Relaxed structures from a DFT study of CCHC adsorbed on Al-terminated Al3Ti(110)

They can include metastable forms and reference structures, such as a clean host or a free molecule. Learned potentials proposed many of the starting structures, and made any amorphous part.

A slab (Al66C3HTi18), relaxed in rev-vdW-DF2 with the first 48 atoms held:
88
Lattice="10.842 0 0 -2.7105 12.9145 0 0 0 22.5" pbc="T T F"
Al 1.355 2.152 6
Al 4.066 2.152 6
Al 6.776 2.152 6
Al 9.487 2.152 6
Al -1.355 6.457 6
Al 1.355 6.457 6
Al 4.066 6.457 6
Al 6.776 6.457 6
Al -1.355 10.762 6
Al 1.355 10.762 6
Al 4.066 10.762 6
Al 6.776 10.762 6
Al 0 0 7.355
Ti 2.711 0 7.355
Al 5.421 0 7.355
Ti 8.132 0 7.355
Ti 0 4.305 7.355
Al 2.71 4.305 7.355
Ti 5.421 4.305 7.355
Al 8.132 4.305 7.355
Al 0 8.61 7.355
Ti 2.711 8.61 7.355
Al 5.421 8.61 7.355
Ti 8.131 8.61 7.355
Al 1.355 2.152 8.71
Al 4.066 2.152 8.71
Al 6.776 2.152 8.71
Al 9.487 2.152 8.71
Al -1.355 6.457 8.71
Al 1.355 6.457 8.71
Al 4.066 6.457 8.71
Al 6.776 6.457 8.71
Al -1.355 10.762 8.71
Al 1.355 10.762 8.71
Al 4.066 10.762 8.71
Al 6.776 10.762 8.71
Ti 0 0 10.066
Al 2.711 0 10.066
Ti 5.421 0 10.066
Al 8.132 0 10.066
Al 0 4.305 10.066
Ti 2.71 4.305 10.066
Al 5.421 4.305 10.066
Ti 8.132 4.305 10.066
Ti 0 8.61 10.066
Al 2.711 8.61 10.066
Ti 5.421 8.61 10.066
Al 8.131 8.61 10.066
Al 6.78 2.147 11.408
Al 9.487 2.147 11.406
Al 1.356 2.16 11.402
Al 4.07 2.155 11.405
Al 4.053 6.455 11.445
Al 6.775 6.456 11.397
Al 9.486 6.454 11.397
Al -1.355 10.767 11.397
Al 4.053 10.762 11.445
Al 6.775 10.761 11.397
Al 1.358 6.448 11.463
Al 1.358 10.775 11.464
Ti 2.706 0.021 12.784
Ti -0.008 4.294 12.775
Ti 5.428 4.314 12.801
Al -0.048 8.609 12.824
Al 5.486 8.61 12.826
Ti 8.144 8.609 12.757
Ti 5.428 12.896 12.793
Al 5.435 0.036 12.883
Al 2.72 4.275 12.881
Al 0 0.013 12.965
Al 8.134 4.286 12.966
Ti 2.704 8.61 12.997
Al 9.474 6.457 14.046
Al -1.363 10.76 14.044
Al 9.483 2.145 14.064
Al 1.344 2.153 14.065
Al 4.067 2.161 14.074
Al 6.784 2.152 14.073
Al 6.841 6.46 14.05
Al 6.844 10.757 14.053
Al 1.264 6.172 14.212
Al 4.198 6.366 14.167
Al 4.199 10.856 14.168
Al 1.267 11.05 14.212
C 2.704 7.367 14.861
C 2.706 9.854 14.862
C 2.228 8.611 15.333
H 1.247 8.611 15.849

A slab (Al66C3HTi18), relaxed in rev-vdW-DF2 with the first 48 atoms held:
88
Lattice="10.842 0 0 -2.7105 12.9145 0 0 0 22.5" pbc="T T F"
Al 1.355 2.152 6
Al 4.066 2.152 6
Al 6.776 2.152 6
Al 9.487 2.152 6
Al -1.355 6.457 6
Al 1.355 6.457 6
Al 4.066 6.457 6
Al 6.776 6.457 6
Al -1.355 10.762 6
Al 1.355 10.762 6
Al 4.066 10.762 6
Al 6.776 10.762 6
Al 0 0 7.355
Ti 2.711 0 7.355
Al 5.421 0 7.355
Ti 8.132 0 7.355
Ti 0 4.305 7.355
Al 2.71 4.305 7.355
Ti 5.421 4.305 7.355
Al 8.132 4.305 7.355
Al 0 8.61 7.355
Ti 2.711 8.61 7.355
Al 5.421 8.61 7.355
Ti 8.131 8.61 7.355
Al 1.355 2.152 8.71
Al 4.066 2.152 8.71
Al 6.776 2.152 8.71
Al 9.487 2.152 8.71
Al -1.355 6.457 8.71
Al 1.355 6.457 8.71
Al 4.066 6.457 8.71
Al 6.776 6.457 8.71
Al -1.355 10.762 8.71
Al 1.355 10.762 8.71
Al 4.066 10.762 8.71
Al 6.776 10.762 8.71
Ti 0 0 10.066
Al 2.711 0 10.066
Ti 5.421 0 10.066
Al 8.132 0 10.066
Al 0 4.305 10.066
Ti 2.71 4.305 10.066
Al 5.421 4.305 10.066
Ti 8.132 4.305 10.066
Ti 0 8.61 10.066
Al 2.711 8.61 10.066
Ti 5.421 8.61 10.066
Al 8.131 8.61 10.066
Al 4.06 2.148 11.412
Al 1.355 2.152 11.413
Al 6.776 2.152 11.412
Al 9.493 2.156 11.412
Al 1.363 6.426 11.389
Al 9.479 6.428 11.389
Al 4.07 6.457 11.409
Al 6.769 6.459 11.41
Al -1.364 10.794 11.389
Al 1.363 10.792 11.389
Al 4.073 10.76 11.41
Al 6.772 10.763 11.409
Al -0.001 8.611 12.549
Ti 8.132 0.028 12.771
Ti 5.419 4.277 12.771
Ti 0 4.366 12.829
Ti -0.001 12.852 12.831
Ti 2.646 8.609 12.915
Ti 8.195 8.609 12.915
Al 5.438 0.048 12.957
Al 10.825 0.057 12.964
Al 2.726 4.245 12.964
Al 8.113 4.255 12.956
Al 5.42 8.609 13.029
Al 4.06 2.126 14.085
Al 1.355 2.152 14.091
Al 6.776 2.152 14.08
Al 9.491 2.178 14.085
Al 1.415 6.431 14.121
Al 4.105 6.372 14.057
Al 6.734 6.374 14.058
Al 9.425 6.433 14.123
Al -1.416 10.786 14.122
Al 1.416 10.785 14.124
Al 4.107 10.844 14.058
Al 6.735 10.846 14.057
C -1.208 8.608 14.309
C 1.207 8.608 14.309
C -0.001 8.603 15.106
H -0.001 8.601 16.206
